Relaxed structures: PbGeO3/NaSbO3 on SrGeO3(001)

Each layer is strained to the substrate's lattice, and an alloy is one ordered cell. In a superlattice, the layers' middles were held while the interfaces relaxed.

Bulk PbGeO3, strained in its (001) plane, started from a⁻a⁻c⁻ tilts (PbGeO3), relaxed in r2SCAN:
{"group": "I4/mcm", "cell": {"a": 5.378, "c": 7.752}, "sites": [["Ge", "4c", 0, 0, 0], ["O", "4a", 0, 0, 0.25], ["O", "8h", 0.2495, 0.2505, 0], ["Pb", "4b", 0, 0.5, 0.25]]}

A superlattice of the two layers (13 Ge, 11 Na, 72 O, 13 Pb and 11 Sb atoms), relaxed in r2SCAN:
120
Lattice="5.378 0 0 0 5.378 0 0 0 46.389" pbc="T T T"
Ge 2.658 2.675 0.139
Sb 0.004 5.363 0.076
O 3.801 1.173 0.204
O 4.191 3.796 0.204
Na 5.364 2.537 1.884
O 2.301 2.777 1.937
Na 2.7 5.203 1.882
O 0.4 0.099 1.972
O 3.741 1.045 3.541
O 4.325 3.741 3.54
Sb 2.693 2.679 3.857
Sb 5.365 5.369 3.893
O 1.066 1.601 4.201
O 1.615 4.289 4.197
Na 2.648 0.207 5.778
O 3.15 2.558 5.787
Na 0.034 2.89 5.782
O 4.905 5.243 5.8
O 1.07 1.611 7.367
O 1.619 4.3 7.367
Sb 0 0 7.708
Sb 2.689 2.689 7.708
O 3.759 1.078 8.049
O 4.308 3.767 8.049
O 0.461 0.125 9.635
Na 5.344 2.481 9.635
O 2.228 2.814 9.635
Na 2.723 5.17 9.635
O 3.759 1.078 11.221
O 4.308 3.767 11.221
Sb 0 0 11.562
Sb 2.689 2.689 11.562
O 1.07 1.611 11.903
O 1.619 4.3 11.903
Na 2.655 0.208 13.489
O 3.15 2.564 13.489
Na 0.034 2.897 13.489
O 4.917 5.253 13.489
O 1.064 1.615 15.068
O 1.62 4.306 15.101
Sb 5.369 0.006 15.409
Sb 2.69 2.686 15.408
O 3.744 1.067 15.733
O 4.309 3.764 15.756
O 0.405 0.161 17.335
O 2.264 2.756 17.333
Na 2.7 5.183 17.332
Na 5.356 2.517 17.355
O 3.738 1.064 19.013
O 4.296 3.772 18.988
Sb 0.005 0.004 19.266
Sb 2.668 2.683 19.269
O 1.642 4.338 19.387
O 1.016 1.666 19.58
O 2.954 2.733 21.238
O 5.219 5.262 21.244
Pb 2.693 0.011 21.43
Na 5.361 2.73 21.478
O 1.327 1.37 23.061
O 1.353 4.035 23.095
Ge 5.377 0.001 23.165
O 4.035 1.342 23.225
Ge 2.706 2.692 23.163
O 4.025 4.049 23.269
O 0.063 0.017 25.096
Pb 0.006 2.686 25.078
O 2.632 2.678 25.098
Pb 2.706 5.373 25.123
Ge 0.011 0.002 27.027
O 4.037 1.345 27.009
Ge 2.686 2.687 27.026
O 1.348 4.035 27.05
O 4.034 4.037 26.997
O 1.347 1.346 27.063
Pb 0.001 2.689 28.954
O 2.707 2.694 28.958
Pb 2.693 5.377 28.959
O 5.363 5.375 28.958
Ge 0 0 30.886
O 1.344 1.345 30.886
O 4.033 1.344 30.886
Ge 2.689 2.689 30.886
O 1.345 4.034 30.886
O 4.034 4.033 30.886
O 0 0 32.824
Pb 2.689 0 32.824
Pb 0 2.689 32.824
O 2.689 2.689 32.824
Ge 0 0 34.762
O 1.344 1.345 34.762
O 4.033 1.344 34.762
Ge 2.689 2.689 34.762
O 1.345 4.034 34.762
O 4.034 4.033 34.762
O 0 0 36.7
Pb 2.689 0 36.7
Pb 0 2.689 36.7
O 2.689 2.689 36.7
Ge 0.005 0.003 38.618
O 1.343 1.352 38.611
O 4.034 1.35 38.64
Ge 2.686 2.692 38.627
O 1.348 4.04 38.611
O 4.033 4.038 38.64
O 0.038 0.012 40.537
Pb 2.692 0 40.544
Pb 0.001 2.69 40.543
O 2.652 2.701 40.564
Ge 5.369 0.009 42.445
O 4.06 1.365 42.425
O 4.025 4.071 42.425
O 1.343 1.342 42.529
Ge 2.702 2.7 42.509
O 1.329 4.047 42.528
Pb 2.675 0.027 44.383
O 5.263 0.011 44.435
Pb 0.001 2.706 44.378
O 2.803 2.695 44.399
O 1.198 1.54 46.232
O 1.552 4.167 46.237
